Relaxed structures from a DFT study of these cases:
- Nb (Im-3m)
- pseudomorphic Nb on Pd(110)

They can include metastable forms and reference structures, such as a clean host or a free molecule. Learned potentials proposed many of the starting structures, and made any amorphous part.

Whole layers (NbPd11, net moment 4.2 μB), relaxed in r2SCAN+rVV10 with the first 3 atoms held:
12
Lattice="2.7509 0 0 0 3.8904 0 0 0 35.8" pbc="T T F"
Pd 0 0 2
Pd 1.375 1.945 3.376
Pd 0 0 4.751
Pd 1.375 1.945 6.141
Pd 0 0 7.505
Pd 1.375 1.945 8.888
Pd 0 0 10.271
Pd 1.375 1.945 11.656
Pd 0 0 13.033
Pd 1.375 1.945 14.453
Pd 0 0 15.861
Nb 1.375 1.945 17.058

Whole layers (NbPd11, net moment 0.7 μB), relaxed in PBEsol with the first 3 atoms held:
12
Lattice="2.7403 0 0 0 3.8754 0 0 0 35.6618" pbc="T T F"
Pd 0 0 1.992
Pd 1.37 1.938 3.362
Pd 0 0 4.733
Pd 1.37 1.938 6.112
Pd 0 0 7.475
Pd 1.37 1.938 8.848
Pd 0 0 10.226
Pd 1.37 1.938 11.602
Pd 0 0 12.969
Pd 1.37 1.938 14.379
Pd 0 0 15.785
Nb 1.37 1.938 16.981

Whole layers (NbPd11, net moment 0.7 μB), relaxed in rev-vdW-DF2 with the first 3 atoms held:
12
Lattice="2.769 0 0 0 3.916 0 0 0 36.0356" pbc="T T F"
Pd 0 0 2.013
Pd 1.385 1.958 3.398
Pd 0 0 4.782
Pd 1.385 1.958 6.177
Pd 0 0 7.554
Pd 1.385 1.958 8.942
Pd 0 0 10.332
Pd 1.385 1.958 11.725
Pd 0 0 13.105
Pd 1.385 1.958 14.532
Pd 0 0 15.953
Nb 1.385 1.958 17.145

Whole layers (NbPd11, net moment 2.9 μB), relaxed in RPBE with the first 3 atoms held:
12
Lattice="2.8144 0 0 0 3.9801 0 0 0 36.6255" pbc="T T F"
Pd 0 0 2.046
Pd 1.407 1.99 3.453
Pd 0 0 4.86
Pd 1.407 1.99 6.28
Pd 0 0 7.677
Pd 1.407 1.99 9.088
Pd 0 0 10.504
Pd 1.407 1.99 11.92
Pd 0 0 13.323
Pd 1.407 1.99 14.782
Pd 0 0 16.227
Nb 1.407 1.99 17.392

Whole layers (Nb2Pd11), relaxed in PBEsol with the first 3 atoms held:
13
Lattice="2.7403 0 0 0 3.8754 0 0 0 35.6618" pbc="T T F"
Pd 0 0 1.992
Pd 1.37 1.938 3.362
Pd 0 0 4.733
Pd 1.37 1.938 6.111
Pd 0 0 7.474
Pd 1.371 1.938 8.847
Pd 0.001 0 10.225
Pd 1.371 1.938 11.591
Pd 0.001 0 12.979
Pd 1.371 1.938 14.365
Pd 0.001 0 15.779
Nb 1.371 1.938 17.087
Nb 0.001 0 18.735

Whole layers (Nb2Pd11), relaxed in rev-vdW-DF2 with the first 3 atoms held:
13
Lattice="2.769 0 0 0 3.916 0 0 0 36.0356" pbc="T T F"
Pd 0 0 2.013
Pd 1.385 1.958 3.398
Pd 0 0 4.782
Pd 1.385 1.958 6.176
Pd 0 0 7.553
Pd 1.385 1.958 8.94
Pd 0 0 10.332
Pd 1.385 1.958 11.713
Pd 0.001 0 13.117
Pd 1.385 1.958 14.518
Pd 0.001 0 15.945
Nb 1.385 1.958 17.258
Nb 0.001 0 18.907

Whole layers (Nb2Pd11, net moment 2.3 μB), relaxed in RPBE with the first 3 atoms held:
13
Lattice="2.8144 0 0 0 3.9801 0 0 0 36.6255" pbc="T T F"
Pd 0 0 2.046
Pd 1.407 1.99 3.453
Pd 0 0 4.86
Pd 1.407 1.99 6.28
Pd 0 0 7.675
Pd 1.407 1.99 9.087
Pd 2.814 0 10.502
Pd 1.406 1.99 11.906
Pd 2.813 0 13.335
Pd 1.405 1.99 14.763
Pd 2.812 0 16.212
Nb 1.405 1.99 17.53
Nb 2.812 0 19.165

Whole layers (Nb2Pd11, net moment 3.9 μB), relaxed in r2SCAN+rVV10 with the first 3 atoms held:
13
Lattice="2.7509 0 0 0 3.8904 0 0 0 35.8" pbc="T T F"
Pd 0 0 2
Pd 1.375 1.945 3.376
Pd 0 0 4.751
Pd 1.375 1.945 6.141
Pd 0 0 7.505
Pd 1.375 1.945 8.888
Pd 2.751 0 10.271
Pd 1.375 1.945 11.644
Pd 2.75 0 13.041
Pd 1.375 1.945 14.436
Pd 2.75 0 15.854
Nb 1.374 1.945 17.175
Nb 2.75 0 18.85

Whole layers (Nb2Pd11, net moment 4.7 μB), relaxed in r2SCAN+rVV10 with the first 3 atoms held:
13
Lattice="2.7509 0 0 0 3.8904 0 0 0 35.8" pbc="T T F"
Pd 0 0 2
Pd 1.375 1.945 3.376
Pd 0 0 4.751
Pd 1.375 1.945 6.141
Pd 0 0 7.506
Pd 1.375 1.945 8.889
Pd 0 0 10.271
Pd 1.375 1.945 11.647
Pd 0 0 13.041
Pd 1.375 1.945 14.435
Pd 0 0 15.895
Nb 1.375 1.945 17.101
Nb 1.375 0 18.946

Whole layers (Nb2Pd11, net moment 4.1 μB), relaxed in r2SCAN+rVV10 with the first 3 atoms held:
13
Lattice="2.7509 0 0 0 3.8904 0 0 0 35.8" pbc="T T F"
Pd 0 0 2
Pd 1.375 1.945 3.376
Pd 0 0 4.751
Pd 1.375 1.945 6.141
Pd 0 0 7.504
Pd 1.375 1.945 8.89
Pd 0 0 10.265
Pd 1.375 1.945 11.649
Pd 0 0 13.024
Pd 1.375 1.945 14.453
Pd 0 0 15.759
Nb 0 1.945 17.374
Nb 1.375 0 19.001

Whole layers (Nb2Pd11, net moment 4.9 μB), relaxed in r2SCAN+rVV10 with the first 3 atoms held:
13
Lattice="2.7509 0 0 0 3.8904 0 0 0 35.8" pbc="T T F"
Pd 0 0 2
Pd 1.375 1.945 3.376
Pd 0 0 4.751
Pd 1.375 1.945 6.142
Pd 0 0 7.505
Pd 1.375 1.945 8.891
Pd 0 0 10.268
Pd 1.375 1.945 11.65
Pd 0 0 13.025
Pd 1.375 1.945 14.455
Pd 0 0 15.755
Nb 0 1.945 17.319
Nb 0 0 19.156

Whole layers (Nb3Pd11), relaxed in PBEsol with the first 3 atoms held:
14
Lattice="2.7403 0 0 0 3.8754 0 0 0 35.6618" pbc="T T F"
Pd 0 0 1.992
Pd 1.37 1.938 3.362
Pd 0 0 4.733
Pd 1.37 1.938 6.112
Pd 0 0 7.474
Pd 1.37 1.938 8.848
Pd 0 0 10.224
Pd 1.37 1.938 11.593
Pd 2.74 0 12.979
Pd 1.369 1.938 14.371
Pd 0 0 15.787
Nb 1.364 1.938 17.071
Nb 2.431 0 18.75
Nb 0.744 1.938 20.259

Whole layers (Nb3Pd11), relaxed in rev-vdW-DF2 with the first 3 atoms held:
14
Lattice="2.769 0 0 0 3.916 0 0 0 36.0356" pbc="T T F"
Pd 0 0 2.013
Pd 1.385 1.958 3.398
Pd 0 0 4.782
Pd 1.384 1.958 6.177
Pd 2.769 0 7.553
Pd 1.384 1.958 8.941
Pd 2.767 0 10.332
Pd 1.381 1.958 11.716
Pd 2.765 0 13.117
Pd 1.379 1.958 14.526
Pd 2.763 0 15.954
Nb 1.371 1.958 17.241
Nb 2.429 0 18.919
Nb 0.712 1.958 20.422

Whole layers (Nb3Pd11, net moment 2.2 μB), relaxed in RPBE with the first 3 atoms held:
14
Lattice="2.8144 0 0 0 3.9801 0 0 0 36.6255" pbc="T T F"
Pd 0 0 2.046
Pd 1.407 1.99 3.453
Pd 0 0 4.86
Pd 1.407 1.99 6.28
Pd 0 0 7.675
Pd 1.407 1.99 9.088
Pd 2.814 0 10.502
Pd 1.405 1.99 11.909
Pd 2.81 0 13.335
Pd 1.401 1.99 14.771
Pd 2.809 0 16.223
Nb 1.389 1.99 17.509
Nb 2.456 0 19.19
Nb 0.721 1.99 20.665

Whole layers (Nb3Pd11, net moment 4.2 μB), relaxed in r2SCAN+rVV10 with the first 3 atoms held:
14
Lattice="2.7509 0 0 0 3.8904 0 0 0 35.8" pbc="T T F"
Pd 0 0 2
Pd 1.375 1.945 3.376
Pd 0 0 4.751
Pd 1.376 1.945 6.141
Pd 0.001 0 7.505
Pd 1.377 1.945 8.887
Pd 0.002 0 10.27
Pd 1.377 1.945 11.644
Pd 0.001 0 13.042
Pd 1.377 1.945 14.436
Pd 0.002 0 15.866
Nb 1.377 1.945 17.144
Nb 0.001 0 18.879
Nb 1.377 1.945 20.46

Whole layers (Nb3Pd11, net moment 3.1 μB), relaxed in r2SCAN+rVV10 with the first 3 atoms held:
14
Lattice="2.7509 0 0 0 3.8904 0 0 0 35.8" pbc="T T F"
Pd 0 0 2
Pd 1.375 1.945 3.376
Pd 0 0 4.751
Pd 1.375 1.945 6.141
Pd 2.749 0 7.505
Pd 1.373 1.945 8.888
Pd 2.748 0 10.27
Pd 1.374 1.945 11.645
Pd 0 0 13.041
Pd 1.377 1.945 14.44
Pd 0.002 0 15.86
Nb 1.385 1.945 17.152
Nb 0.293 0 18.852
Nb 1.948 1.945 20.399

Whole layers (Nb3Pd11, net moment 2.9 μB), relaxed in r2SCAN+rVV10 with the first 3 atoms held:
14
Lattice="2.7509 0 0 0 3.8904 0 0 0 35.8" pbc="T T F"
Pd 0 0 2
Pd 1.375 1.945 3.376
Pd 0 0 4.751
Pd 1.375 1.945 6.141
Pd 0 0 7.505
Pd 1.375 1.945 8.887
Pd 0 0 10.269
Pd 1.375 1.945 11.643
Pd 0 0 13.038
Pd 1.375 1.945 14.435
Pd 0 0 15.878
Nb 1.375 1.945 17.11
Nb 1.375 0 18.875
Nb 1.375 1.945 20.585

Whole layers (Nb3Pd11, net moment 3.9 μB), relaxed in r2SCAN+rVV10 with the first 3 atoms held:
14
Lattice="2.7509 0 0 0 3.8904 0 0 0 35.8" pbc="T T F"
Pd 0 0 2
Pd 1.375 1.945 3.376
Pd 0 0 4.751
Pd 1.375 1.945 6.141
Pd 2.75 0 7.505
Pd 1.375 1.945 8.888
Pd 2.75 0 10.27
Pd 1.373 1.945 11.645
Pd 2.75 0 13.041
Pd 1.375 1.945 14.439
Pd 2.748 0 15.86
Nb 1.365 1.945 17.153
Nb 2.455 0 18.854
Nb 0.8 1.945 20.399

Whole layers (Nb3Pd11, net moment 4.9 μB), relaxed in r2SCAN+rVV10 with the first 3 atoms held:
14
Lattice="2.7509 0 0 0 3.8904 0 0 0 35.8" pbc="T T F"
Pd 0 0 2
Pd 1.375 1.945 3.376
Pd 0 0 4.751
Pd 1.375 1.945 6.141
Pd 0 0 7.504
Pd 1.375 1.945 8.89
Pd 0 0 10.265
Pd 1.375 1.945 11.65
Pd 0 0 13.023
Pd 1.375 1.945 14.453
Pd 0 0 15.75
Nb 0 1.945 17.337
Nb 1.375 0 18.846
Nb 1.375 1.945 20.624

Whole layers (Nb3Pd11, net moment 2.9 μB), relaxed in r2SCAN+rVV10 with the first 3 atoms held:
14
Lattice="2.7509 0 0 0 3.8904 0 0 0 35.8" pbc="T T F"
Pd 0 0 2
Pd 1.375 1.945 3.376
Pd 0 0 4.751
Pd 1.375 1.945 6.141
Pd 0 0 7.503
Pd 1.375 1.945 8.889
Pd 0 0 10.265
Pd 1.375 1.945 11.647
Pd 0 0 13.023
Pd 1.375 1.945 14.456
Pd 0 0 15.744
Nb 0 1.945 17.305
Nb 0 0 19.139
Nb 1.375 1.945 20.605

Whole layers (Nb3Pd11, net moment 3 μB), relaxed in r2SCAN+rVV10 with the first 3 atoms held:
14
Lattice="2.7509 0 0 0 3.8904 0 0 0 35.8" pbc="T T F"
Pd 0 0 2
Pd 1.375 1.945 3.376
Pd 0 0 4.751
Pd 1.375 1.945 6.141
Pd 0 0 7.504
Pd 1.375 1.945 8.891
Pd 0 0 10.264
Pd 1.375 1.945 11.651
Pd 0 0 13.025
Pd 1.375 1.945 14.454
Pd 0 0 15.755
Nb 0 1.945 17.332
Nb 0 0 19.078
Nb 0 1.945 20.802

Whole layers (Nb3Pd11, net moment 3.9 μB), relaxed in r2SCAN+rVV10 with the first 3 atoms held:
14
Lattice="2.7509 0 0 0 3.8904 0 0 0 35.8" pbc="T T F"
Pd 0 0 2
Pd 1.375 1.945 3.376
Pd 0 0 4.751
Pd 1.375 1.945 6.141
Pd 0 0 7.505
Pd 1.376 1.945 8.888
Pd 0.001 0 10.269
Pd 1.377 1.945 11.644
Pd 0.001 0 13.041
Pd 1.376 1.945 14.439
Pd 0.004 0 15.859
Nb 1.386 1.945 17.152
Nb 0.293 0 18.852
Nb 1.948 1.946 20.399

Whole layers (NbPd11, net moment 3.2 μB), relaxed in r2SCAN+rVV10 with the first 3 atoms held:
12
Lattice="2.7509 0 0 0 3.8904 0 0 0 35.8" pbc="T T F"
Pd 0 0 2
Pd 1.375 1.945 3.376
Pd 0 0 4.751
Pd 1.375 1.945 6.141
Pd 0 0 7.505
Pd 1.375 1.945 8.896
Pd 0 0 10.273
Pd 1.375 1.945 11.653
Pd 0 0 13.08
Pd 1.375 1.945 14.428
Nb 0 0 15.767
Pd 1.375 1.945 17.224

Whole layers (NbPd11), relaxed in PBEsol with the first 3 atoms held:
12
Lattice="2.7403 0 0 0 3.8754 0 0 0 35.6618" pbc="T T F"
Pd 0 0 1.992
Pd 1.37 1.938 3.362
Pd 0 0 4.733
Pd 1.37 1.938 6.113
Pd 0 0 7.475
Pd 1.37 1.938 8.857
Pd 0 0 10.228
Pd 1.37 1.938 11.599
Pd 0 0 13.014
Pd 1.37 1.938 14.362
Nb 0 0 15.695
Pd 1.37 1.938 17.131

Whole layers (NbPd11), relaxed in rev-vdW-DF2 with the first 3 atoms held:
12
Lattice="2.769 0 0 0 3.916 0 0 0 36.0356" pbc="T T F"
Pd 0 0 2.013
Pd 1.385 1.958 3.398
Pd 0 0 4.782
Pd 1.385 1.958 6.178
Pd 0 0 7.554
Pd 1.385 1.958 8.95
Pd 0 0 10.337
Pd 1.385 1.958 11.722
Pd 0 0 13.154
Pd 1.385 1.958 14.511
Nb 0 0 15.846
Pd 1.385 1.958 17.302

Whole layers (NbPd11, net moment 2.1 μB), relaxed in RPBE with the first 3 atoms held:
12
Lattice="2.8144 0 0 0 3.9801 0 0 0 36.6255" pbc="T T F"
Pd 0 0 2.046
Pd 1.407 1.99 3.453
Pd 0 0 4.86
Pd 1.407 1.99 6.28
Pd 0 0 7.677
Pd 1.407 1.99 9.098
Pd 0 0 10.507
Pd 1.407 1.99 11.915
Pd 0 0 13.379
Pd 1.407 1.99 14.752
Nb 0 0 16.075
Pd 1.407 1.99 17.558
